Relaxed structures: R-3m Sr2NBr(0001) on F-43m GaAs(111)B

4 cells of Sr2NBr(0001) on 4 of GaAs(111)B, with [2-1-10] along [10-1]; the film is strained by +1.8% and +1.8% in the plane and −1.0% along its normal. The learned potential PET-MAD placed the film on the substrate, for up to three pairs of terminations. DFT then relaxed up to 6 Å on each side of the interface, with the rest of the substrate held and the rest of the film rigid, and the same atoms of each slab alone.

The interface (28 As, 12 Br, 28 Ga, 12 N and 24 Sr atoms), relaxed in r2SCAN+rVV10:
104
Lattice="7.9899 0 0 -3.9949 6.9194 0 0 0 57.6" pbc="T T F"
As -0.003 0.291 7.146
Ga 3.992 2.481 7.062
As -1.746 3.308 7.144
As 1.741 3.31 7.143
Ga -2.154 5.673 7.062
Ga 2.153 5.671 7.058
As 0 6.915 7.206
Ga 0.002 0.004 9.627
Ga -1.991 3.454 9.627
Ga 1.993 3.455 9.624
Ga 0.003 6.918 9.701
As 1.993 1.155 10.491
As 6.001 1.155 10.492
As 0.002 4.604 10.491
As 3.996 4.611 10.481
Ga 1.998 1.153 12.928
Ga 5.992 1.153 12.928
Ga 0 4.613 12.928
Ga 3.995 4.613 12.928
As 0 2.307 13.744
As 3.995 2.307 13.744
As -1.998 5.766 13.744
As 1.998 5.766 13.744
Ga 0 2.307 16.19
Ga 3.995 2.307 16.19
Ga -1.998 5.766 16.19
Ga 1.998 5.766 16.19
As 0 0 17.006
As 3.995 0 17.006
As -1.997 3.46 17.006
As 1.997 3.46 17.006
Ga 0 0 19.452
Ga 3.995 0 19.452
Ga -1.997 3.46 19.452
Ga 1.997 3.46 19.452
As 1.998 1.153 20.267
As 5.992 1.153 20.267
As 0 4.613 20.267
As 3.995 4.613 20.267
Ga 1.998 1.153 22.714
Ga 5.992 1.153 22.714
Ga 0 4.613 22.714
Ga 3.995 4.613 22.714
As 0.001 2.306 23.44
As 3.992 2.307 23.448
As -2 5.763 23.51
As 1.993 5.774 23.668
Ga -0.114 2.378 25.858
Ga 4.132 2.368 25.864
Ga -2.008 5.588 25.965
Ga 1.986 5.815 26.279
As 2.009 3.378 26.656
As 0.11 0.084 26.777
As 3.859 0.085 26.771
As 6.003 3.387 26.999
Ga 1.978 1.273 28.081
Br 0.037 4.716 29.588
Br 3.948 4.705 29.585
Sr -2.003 3.56 31.546
Sr 3.987 0.003 31.642
Sr 7.988 -0.001 31.638
Sr 1.992 3.548 31.585
N -0.006 2.327 32.917
N 3.995 2.329 32.92
N -2.001 5.827 32.95
N 1.993 5.828 32.965
Sr 1.995 1.206 34.225
Sr 5.99 1.212 34.223
Sr -0.007 4.641 34.236
Sr 3.997 4.641 34.237
Br -0.003 0.035 36.509
Br 3.992 0.035 36.509
Br -2 3.494 36.509
Br 1.995 3.494 36.509
Sr -0.003 2.341 38.795
Sr 3.992 2.341 38.795
Sr -2 5.801 38.795
Sr 1.995 5.801 38.795
N 1.995 1.188 40.114
N 5.99 1.188 40.114
N -0.003 4.647 40.114
N 3.992 4.647 40.114
Sr -0.003 0.035 41.433
Sr 3.992 0.035 41.433
Sr -2 3.494 41.433
Sr 1.995 3.494 41.433
Br -0.003 2.341 43.718
Br 3.992 2.341 43.718
Br -2 5.801 43.718
Br 1.995 5.801 43.718
Sr 1.995 1.17 46.022
Sr 5.99 1.17 46.022
Sr -0.002 4.669 45.995
Sr 3.993 4.669 45.995
N -0.007 0.064 47.336
N 3.988 0.064 47.336
N -2.002 3.484 47.278
N 1.993 3.484 47.278
Sr -0.001 2.406 48.593
Sr 3.994 2.406 48.593
Sr -1.999 5.727 48.693
Sr 1.996 5.727 48.693
Br -0.003 4.592 50.75
Br 3.992 4.592 50.75

The strained slab of R-3m Sr2NBr(0001) alone (12 Br, 12 N and 24 Sr atoms), relaxed in r2SCAN+rVV10:
48
Lattice="7.9899 0 0 -3.9949 6.9194 0 0 0 34.56" pbc="T T F"
Br -0.004 4.678 6.646
Br 3.989 4.681 6.647
Sr -2.003 3.542 8.701
Sr 1.993 3.545 8.701
Sr -0.003 6.865 8.797
Sr 3.993 6.867 8.799
N -0.007 2.289 10.061
N 3.988 2.289 10.059
N -2.005 5.789 10.109
N 1.991 5.789 10.109
Sr 1.996 1.183 11.37
Sr 5.99 1.183 11.371
Sr -0.002 4.599 11.398
Sr 3.992 4.6 11.398
Br -0.002 0.008 13.672
Br 3.993 0.008 13.672
Br -2 3.468 13.672
Br 1.995 3.468 13.672
Sr -0.002 2.314 15.958
Sr 3.993 2.314 15.958
Sr -2 5.774 15.958
Sr 1.995 5.774 15.958
N 1.995 1.161 17.277
N 5.99 1.161 17.277
N -0.002 4.621 17.277
N 3.993 4.621 17.277
Sr -0.002 0.008 18.596
Sr 3.993 0.008 18.596
Sr -2 3.468 18.596
Sr 1.995 3.468 18.596
Br -0.002 2.314 20.882
Br 3.993 2.314 20.882
Br -2 5.774 20.882
Br 1.995 5.774 20.882
Sr 1.996 1.143 23.185
Sr 5.991 1.143 23.185
Sr -0.002 4.642 23.158
Sr 3.993 4.642 23.158
N 1.993 3.457 24.441
N 5.988 3.457 24.441
N -0.006 0.038 24.499
N 3.989 0.038 24.499
Sr -0.001 2.379 25.756
Sr 3.994 2.379 25.756
Sr -1.998 5.7 25.857
Sr 1.997 5.7 25.857
Br -0.003 4.565 27.914
Br 3.992 4.565 27.914

The interface (28 As, 12 Br, 28 Ga, 12 N and 24 Sr atoms), relaxed in r2SCAN+rVV10:
104
Lattice="7.9899 0 0 -3.9949 6.9194 0 0 0 60.48" pbc="T T F"
As -2.003 5.761 7.779
Ga -2.003 3.704 9.337
Ga -3.782 6.794 9.345
Ga -0.223 6.79 9.347
As 5.984 1.148 9.865
Ga 1.994 3.463 10.22
As 1.994 1.129 10.485
As -0.03 4.619 10.485
As 4.017 4.624 10.488
Ga 5.992 1.155 12.583
Ga 1.997 1.166 12.906
Ga 0.011 4.606 12.906
Ga 3.985 4.607 12.91
As 0 2.307 13.641
As 3.995 2.307 13.641
As -1.998 5.766 13.641
As 1.998 5.766 13.641
Ga 0 2.307 16.087
Ga 3.995 2.307 16.087
Ga -1.998 5.766 16.087
Ga 1.998 5.766 16.087
As 0 0 16.903
As 3.995 0 16.903
As -1.997 3.46 16.903
As 1.997 3.46 16.903
Ga 0 0 19.349
Ga 3.995 0 19.349
Ga -1.997 3.46 19.349
Ga 1.997 3.46 19.349
As 1.998 1.153 20.164
As 5.992 1.153 20.164
As 0 4.613 20.164
As 3.995 4.613 20.164
Ga 1.998 1.153 22.611
Ga 5.992 1.153 22.611
Ga 0 4.613 22.611
Ga 3.995 4.613 22.611
As 0 2.307 23.426
As 3.995 2.307 23.426
As -1.998 5.766 23.426
As 1.998 5.766 23.426
Ga 3.992 2.33 25.823
Ga 0.11 2.295 25.863
Ga -1.963 5.788 25.895
Ga 2.046 5.813 25.918
As -1.951 3.391 26.573
As 0.042 0.052 26.774
As 3.996 0.063 26.756
As 2.079 3.522 26.77
As 5.67 2.456 28.82
Ga -1.179 6.789 28.902
Ga -0.343 0.677 29.202
Ga 2.756 3.419 29.165
Ga -2.186 4.719 29.644
As 1.766 1.542 30.336
As 3.533 5.356 30.477
Br -0.345 4.684 31.49
Br 5.431 1.308 31.597
Sr -2.46 5.913 33.535
Sr -0.496 2.442 33.584
Sr 3.484 2.465 33.564
Sr 1.555 5.927 33.575
N 7.539 0.141 34.886
N 3.499 0.169 34.892
N 1.524 3.611 34.887
N 5.502 3.633 34.883
Sr 1.519 1.302 36.197
Sr 5.499 1.315 36.187
Sr -0.48 4.777 36.182
Sr 3.528 4.77 36.195
Br -0.479 2.465 38.474
Br 3.516 2.465 38.474
Br -2.476 5.925 38.474
Br 1.519 5.925 38.474
Sr 3.516 0.159 40.76
Sr 7.511 0.159 40.76
Sr 1.519 3.618 40.76
Sr 5.514 3.618 40.76
N 1.519 1.312 42.079
N 5.514 1.312 42.079
N -0.479 4.772 42.079
N 3.516 4.772 42.079
Sr -0.479 2.465 43.398
Sr 3.516 2.465 43.398
Sr -2.476 5.925 43.398
Sr 1.519 5.925 43.398
Br 3.516 0.159 45.684
Br 7.511 0.159 45.684
Br 1.519 3.618 45.684
Br 5.514 3.618 45.684
Sr 1.535 1.303 47.987
Sr 5.496 1.323 47.96
Sr -0.497 4.783 47.96
Sr 3.532 4.763 47.987
N -0.47 2.458 49.243
N 1.527 5.918 49.243
N 3.489 2.477 49.301
N -2.504 5.936 49.301
Sr 7.456 0.193 50.558
Sr 1.464 3.652 50.558
Sr 3.581 0.123 50.659
Sr 5.579 3.583 50.659
Br 5.562 1.284 52.716
Br -0.431 4.743 52.716
